Relaxed crystal structures

SO2Cl2 (Fdd2), relaxed in rev-vdW-DF2:
{"group": "Fdd2", "cell": {"a": 10.137, "b": 14.752, "c": 5.765}, "sites": [["S", "8a", 0, 0, 0], ["Cl", "16b", 0.1087, 0.2053, 0.4746], ["O", "16b", 0.052, 0.0774, 0.8797]]}

HfOS (P213), relaxed in rev-vdW-DF2:
{"group": "P2_13", "cell": {"a": 5.678}, "sites": [["Hf", "4a", 0.0697, 0.0697, 0.0697], ["S", "4a", 0.3323, 0.3323, 0.3323], ["O", "4a", 0.6554, 0.6554, 0.6554]]}

Ba2OS (P4/nmm), relaxed in rev-vdW-DF2:
{"group": "P4/nmm", "origin": 2, "cell": {"a": 4.842, "c": 9.507}, "sites": [["Ba", "2a", 0.75, 0.25, 0], ["Ba", "2c", 0.25, 0.25, 0.3511], ["O", "2c", 0.25, 0.25, 0.0973], ["S", "2c", 0.25, 0.25, 0.6963]]}

Y2O2S (P-3m1), relaxed in rev-vdW-DF2:
{"group": "P-3m1", "cell": {"a": 3.784, "c": 6.583}, "sites": [["Y", "2d", "1/3", "2/3", 0.2818], ["O", "2d", "1/3", "2/3", 0.63], ["S", "1a", 0, 0, 0]]}

Lu2O2S (P-3m1), relaxed in rev-vdW-DF2:
{"group": "P-3m1", "cell": {"a": 3.706, "c": 6.481}, "sites": [["Lu", "2d", "1/3", "2/3", 0.2819], ["O", "2d", "1/3", "2/3", 0.63], ["S", "1a", 0, 0, 0]]}

Y4O5S (P-3m1), relaxed in rev-vdW-DF2:
{"group": "P-3m1", "cell": {"a": 3.723, "c": 12.37}, "sites": [["Y", "2d", "1/3", "2/3", 0.1516], ["Y", "2d", "1/3", "2/3", 0.6144], ["O", "2d", "1/3", "2/3", 0.3384], ["O", "2d", "1/3", "2/3", 0.8003], ["O", "1b", 0, 0, 0.5], ["S", "1a", 0, 0, 0]]}

Ba5O4S (C2/m), relaxed in rev-vdW-DF2:
{"group": "C2/m", "cell": {"a": 13.234, "b": 4.001, "c": 10.06, "beta": 118.83}, "sites": [["S", "2a", 0, 0, 0], ["Ba", "2c", 0, 0, 0.5], ["Ba", "4i", 0.2071, 0, 0.3168], ["Ba", "4i", 0.6076, 0, 0.8722], ["O", "4i", 0.4027, 0, 0.5983], ["O", "4i", 0.809, 0, 0.2232]]}

Lu4O5S (P-3m1), relaxed in rev-vdW-DF2:
{"group": "P-3m1", "cell": {"a": 3.647, "c": 12.209}, "sites": [["Lu", "2d", "1/3", "2/3", 0.1511], ["Lu", "2d", "1/3", "2/3", 0.6155], ["O", "2d", "1/3", "2/3", 0.3372], ["O", "2d", "1/3", "2/3", 0.8009], ["O", "1b", 0, 0, 0.5], ["S", "1a", 0, 0, 0]]}

Y2O2S (P63/mmc), relaxed in rev-vdW-DF2:
{"group": "P6_3/mmc", "cell": {"a": 3.774, "c": 13.322}, "sites": [["Y", "4f", "1/3", "2/3", 0.108], ["O", "4f", "1/3", "2/3", 0.9352], ["S", "2b", 0, 0, 0.25]]}
